Relaxed surfaces of SrLaCa2FeNiNb2O12 (Cc)

Miller indices refer to the conventional cell with roughly a = 11.2 Å, b = 11.1 Å, c = 7.9 Å, beta = 90.0°. A slab's termination, or an adsorbate's site, needn't be the most stable one. Unless it was free, the lattice is the bulk crystal's, which may come from another functional.

A (001) slab (8 Ca, 4 Fe, 4 La, 8 Nb, 4 Ni, 48 O and 4 Sr atoms, net moment 0.6 μB), relaxed in r2SCAN with the first 40 atoms held:
80
Lattice="7.8595 0 0 0.0193 7.8594 0 0 0 32.0184" pbc="T T F"
Ca 0.075 4.244 12.295
O 2.337 0.201 13.25
O 5.788 0.179 13.436
O 4.034 2.464 13.464
O 3.995 5.69 13.47
Nb 6.008 2.029 13.797
Ni 6.025 6.044 13.764
Fe 2.129 6.141 13.822
Nb 2.123 2.033 13.914
O 0.134 1.749 14
O 0.227 6.194 13.976
O 6.267 3.994 14.064
O 1.797 3.93 14.163
La 4.227 4.37 15.591
O 2.485 1.681 15.72
O 5.676 1.847 15.675
O 5.735 6.239 15.741
Ca 7.81 4.252 15.756
O 2.489 6.311 15.793
Sr 7.773 0 15.9
Ca 4.257 0.078 16.263
O 0.219 2.349 17.218
O 2.487 4.041 17.431
O 5.712 3.993 17.438
O 0.206 5.8 17.404
Ni 6.072 6.022 17.732
Fe 6.159 2.127 17.79
Nb 2.056 6.015 17.765
O 6.207 0.224 17.944
Nb 2.051 2.131 17.882
O 1.762 0.143 17.968
O 4.022 6.27 18.032
O 3.947 1.8 18.13
La 4.393 4.229 19.559
O 1.873 5.684 19.643
O 1.7 2.493 19.688
O 6.266 5.732 19.709
Ca 4.284 7.812 19.724
O 6.329 2.486 19.761
Sr 0.032 7.786 19.867
Ca 0.142 4.034 8.286
O 0.777 1.98 8.707
O 0.377 6.096 9.127
O 2.188 4.094 9.446
O 6.209 3.898 9.461
Ni 6.193 6.13 9.785
Fe 6.013 2.043 9.927
Nb 2.119 6.01 9.931
Nb 2.116 2.072 9.977
O 4.068 6.074 9.966
O 6.154 0.223 10.116
O 4.026 2.097 10.145
O 2.137 0.126 10.263
La 4.503 4.221 11.612
O 1.541 2.468 11.7
O 1.792 5.663 11.691
O 6.309 5.742 11.714
Ca 4.294 7.814 11.651
O 6.322 2.482 11.841
Sr 0.047 7.838 11.955
Ca 0.101 4.238 20.324
O 2.465 0.218 21.293
O 5.764 0.2 21.404
O 4.083 2.46 21.434
O 4.069 5.761 21.402
Ni 6.052 6.039 21.685
Fe 2.09 6.079 21.784
O 0.195 6.27 21.784
Nb 2.123 2.095 21.913
Nb 6.069 2.109 21.854
O 1.962 4.011 21.948
O 0.166 1.697 21.95
O 6.194 4.033 21.973
Ca 4.102 0.025 23.246
La 4.168 4.476 23.417
O 5.683 1.771 23.64
O 2.531 6.245 23.634
O 2.531 1.779 23.655
O 5.666 6.241 23.684
Sr 7.788 7.549 23.703

A (010) slab (8 Ca, 4 Fe, 4 La, 8 Nb, 4 Ni, 48 O and 4 Sr atoms), relaxed in r2SCAN with the first 32 atoms held:
80
Lattice="7.9359 0 0 -0.0501 11.1285 0 0 0 29.1125" pbc="T T F"
O 7.768 2.679 12.148
O 3.754 8.199 12.345
O 1.505 6.539 12.885
O 5.995 9.807 12.925
O 5.49 4.289 12.988
O 2.042 1.038 13.107
O 6.169 7.091 13.294
O 1.278 9.338 13.29
O 5.469 1.347 13.371
O 2.117 3.88 13.379
Ca 3.815 2.614 14.286
Ca 0.354 2.515 14.38
O 7.81 4.927 14.491
O 3.72 5.823 14.482
Fe 1.844 10.857 14.488
Nb 5.786 11.015 14.525
O 7.713 0.258 14.63
Fe 5.837 5.293 14.625
Nb 1.843 5.451 14.587
O 3.817 10.491 14.622
Ca 4.297 8.079 14.732
Ca 7.758 8.178 14.826
O 1.476 6.911 15.742
O 6.06 9.444 15.733
O 2.226 1.526 15.819
O 5.271 3.774 15.823
O 5.985 6.603 16.006
O 1.497 9.853 16.125
O 5.498 0.975 16.227
O 2.052 4.243 16.188
O 7.747 2.635 16.767
O 3.775 8.244 16.964
O 5.645 6.584 7.385
O 5.941 3.734 8.313
Nb 5.702 5.572 8.766
Ca 4.278 2.69 9.248
O 3.722 5.01 9.162
O 7.731 5.398 9.281
Fe 1.742 5.481 9.358
Ca 7.62 2.971 9.559
O 6.029 1.578 10.288
O 2.126 6.94 10.387
O 5.347 9.477 10.376
O 1.585 4.058 10.564
O 5.579 6.418 10.666
O 1.995 9.981 10.77
O 7.744 8.195 11.322
O 3.772 2.668 11.413
Nb 5.87 8.255 11.577
Sr 4.068 0.016 11.655
Nb 1.912 8.408 11.706
La 3.65 5.313 11.809
Sr 7.85 11.127 11.806
Ni 5.772 2.585 11.901
Ni 1.864 2.65 11.906
La 7.581 5.396 11.991
La 3.588 10.96 17.122
Ni 1.779 8.15 17.212
Ni 5.807 8.215 17.207
Sr 3.907 5.563 17.306
La 7.593 10.878 17.304
Nb 5.905 2.844 17.407
Nb 1.927 2.691 17.536
Sr 0.075 5.58 17.458
O 7.715 8.232 17.699
O 3.801 2.631 17.79
O 5.988 4.417 18.343
O 1.637 0.854 18.447
O 5.528 9.623 18.549
O 6.119 1.375 18.725
O 1.403 3.912 18.736
O 2.036 7.142 18.825
Ca 3.627 8.536 19.553
O 3.738 10.962 19.831
Fe 5.685 11.045 19.755
Ca 0.285 8.255 19.864
O 7.665 10.575 19.95
Nb 1.759 0.008 20.346
O 1.948 9.299 20.8
O 1.702 1.02 21.728

A (100) slab (8 Ca, 4 Fe, 4 La, 8 Nb, 4 Ni, 48 O and 4 Sr atoms), relaxed in r2SCAN with the first 32 atoms held:
80
Lattice="7.9359 0 0 0 11.1013 0 0 0 27.1406" pbc="T T F"
Ni 5.841 0.025 12.128
O 7.818 0.367 12.052
Ca 3.865 2.505 12.117
O 7.797 4.986 12.096
Nb 5.991 5.49 12.097
Nb 2.023 5.611 12.097
O 3.829 6.115 12.096
Ca 7.833 8.596 12.117
O 3.85 10.734 12.052
Ni 1.873 11.077 12.128
Ca 0.404 2.599 12.216
Ca 4.372 8.502 12.216
O 2.276 4.038 13.205
O 6.244 7.063 13.205
O 5.519 1.59 13.384
O 1.551 9.512 13.384
O 2.092 1.326 13.693
O 6.06 9.776 13.693
O 5.548 4.446 13.756
O 1.58 6.655 13.756
O 7.763 2.849 14.473
O 3.795 8.252 14.473
Sr 0.052 0.061 14.652
Sr 4.02 11.04 14.652
Nb 5.886 2.744 14.845
Nb 1.918 8.357 14.845
Fe 1.944 2.707 15.003
Fe 5.912 8.394 15.003
La 3.714 5.442 15.229
La 7.682 5.659 15.229
O 3.917 2.841 15.368
O 7.885 8.26 15.368
O 1.744 4.012 7.836
O 5.711 7.087 7.838
O 5.465 4.04 8.184
O 1.497 7.06 8.185
O 1.839 1.161 8.365
Sr 7.543 5.534 8.372
Sr 3.575 5.567 8.367
O 5.813 9.938 8.363
Nb 1.609 2.823 9.216
Nb 5.578 8.278 9.216
La 7.501 0.085 9.622
Fe 5.782 3.006 9.578
Fe 1.815 8.094 9.578
La 3.532 11.017 9.623
O 7.725 2.743 9.71
O 3.758 8.361 9.709
O 5.356 1.274 10.171
O 1.388 9.826 10.17
O 2.197 4.381 10.452
O 6.168 6.722 10.454
O 2.248 1.679 10.82
O 6.214 9.423 10.82
O 5.28 3.987 11.068
O 1.313 7.115 11.069
O 6.106 1.239 15.993
O 2.14 9.862 15.992
O 1.589 4.337 16.078
O 5.558 6.765 16.079
O 1.452 1.453 16.301
O 5.417 9.649 16.3
O 6.221 3.962 16.481
O 2.255 7.138 16.48
O 3.833 0.302 17.501
O 7.8 10.798 17.494
Ca 7.802 2.506 17.602
Ni 5.812 5.525 17.558
Ni 1.844 5.576 17.557
Ca 3.833 8.594 17.601
O 3.838 5.053 17.664
O 7.806 6.048 17.664
Nb 1.919 0.102 17.802
Ca 4.048 2.673 17.763
Ca 0.073 8.428 17.767
Nb 5.888 10.997 17.8
O 5.938 1.592 18.632
O 1.966 9.506 18.631
O 1.711 1.566 18.874
O 5.689 9.528 18.87

A (112) slab (12 Ca, 6 Fe, 6 La, 12 Nb, 6 Ni, 72 O and 6 Sr atoms), relaxed in r2SCAN with the first 40 atoms held:
120
Lattice="7.8595 0 0 0.064 17.631 0 0 0 25.7864" pbc="T T F"
O 0.189 1.06 11.409
O 2.466 4.834 11.358
O 4.004 9.972 11.359
Ni 5.987 0.831 11.531
Fe 2.091 0.944 11.522
O 5.658 4.962 11.472
Nb 2.038 9.625 11.482
Ni 6.053 9.616 11.515
O 3.957 0.383 11.633
O 6.33 14.39 11.649
O 0.187 9.27 11.708
O 1.701 14.363 11.717
Ca 0.101 16.194 12.032
O 1.763 11.49 12.195
O 6.208 11.552 12.254
Ca 7.791 7.146 12.483
La 4.394 15.856 12.613
O 5.769 2.465 12.721
La 4.209 7.177 12.683
O 3.948 13.044 12.796
O 2.319 2.4 12.897
O 0.116 4.121 12.924
Nb 2.105 4.335 13.128
Nb 5.989 4.279 13.231
Nb 2.051 13.227 13.167
Fe 6.16 13.182 13.247
O 1.874 17.193 13.194
O 6.267 17.265 13.156
O 5.716 8.914 13.39
O 2.471 9.001 13.376
O 4.016 4.518 13.725
Ca 4.258 10.665 13.689
O 1.779 6.141 13.76
Sr 7.828 1.539 13.939
O 6.249 6.154 13.878
O 0.22 13.123 13.858
Sr 7.774 10.432 13.978
Ca 4.22 1.498 14.079
O 2.488 14.73 14.429
O 5.713 14.69 14.402
O 3.867 2.139 7.394
O 0.713 1.713 7.714
O 0.296 11.311 7.861
Ni 5.499 2.895 8.026
O 3.986 11.034 8.019
O 2.599 15.772 7.964
Nb 2.189 2.676 8.08
Ni 6.02 11.495 8.098
O 5.804 16.089 8.147
O 6.147 7.613 8.248
Fe 2.143 11.489 8.225
O 1.885 7.578 8.273
O 1.809 4.45 8.52
Ca 0.034 9.031 8.632
O 6.058 4.412 8.812
La 4.328 8.794 9.042
Ca 7.723 0.048 9.101
O 5.865 13.127 9.095
La 4.205 17.579 9.173
O 2.306 13.038 9.324
O 5.812 1.722 9.534
O 3.938 6.065 9.457
Nb 2.052 6.297 9.529
Fe 6.111 6.271 9.531
O 0.169 14.947 9.466
Nb 2.162 15.006 9.496
O 1.897 10.146 9.632
O 6.2 10.285 9.583
Nb 6.065 14.958 9.586
O 2.522 2.103 9.83
O 0.192 6.095 10.19
O 4.076 15.119 10.18
Ca 4.238 3.816 10.312
O 1.91 16.898 10.257
Sr 7.737 3.533 10.41
Sr 7.873 12.272 10.444
O 6.211 16.784 10.522
Ca 4.321 12.194 10.597
O 2.394 7.711 10.946
O 5.715 7.679 10.916
O 2.366 11.653 14.803
Fe 2.072 7.719 14.94
O 0.157 8.127 14.945
O 4.066 17.01 14.86
Ni 6.005 7.773 15.017
O 5.8 11.722 14.954
O 1.437 3.792 15.141
Ni 6.093 16.612 15.074
Nb 2.053 16.674 15.052
O 6.381 3.797 15.19
O 4.022 7.621 15.156
O 0.202 16.203 15.309
O 1.628 0.832 15.689
Ca 0.102 5.717 15.742
Ca 7.787 14.056 15.932
O 6.214 0.965 15.967
O 3.721 2.288 16.248
La 4.487 5.084 16.435
La 4.212 14.416 16.448
O 0.089 11.093 16.491
Nb 1.961 2.849 16.659
O 1.934 7.054 16.697
Nb 2.096 11.568 16.661
Fe 6.518 2.666 16.768
O 6.115 6.79 16.775
Nb 5.965 11.497 16.808
O 2.583 16.229 16.926
Ca 4.255 0.166 17.017
O 4.03 11.942 16.957
O 5.75 16.074 17.062
O 1.73 13.291 17.19
Ca 3.945 8.397 17.304
Sr 0.112 8.655 17.414
Sr 7.9 17.375 17.435
O 6.299 13.193 17.453
O 0.37 2.213 17.584
O 5.739 9.781 17.584
O 2.288 9.896 17.555
O 2.488 4.252 17.661
O 5.613 3.764 17.836
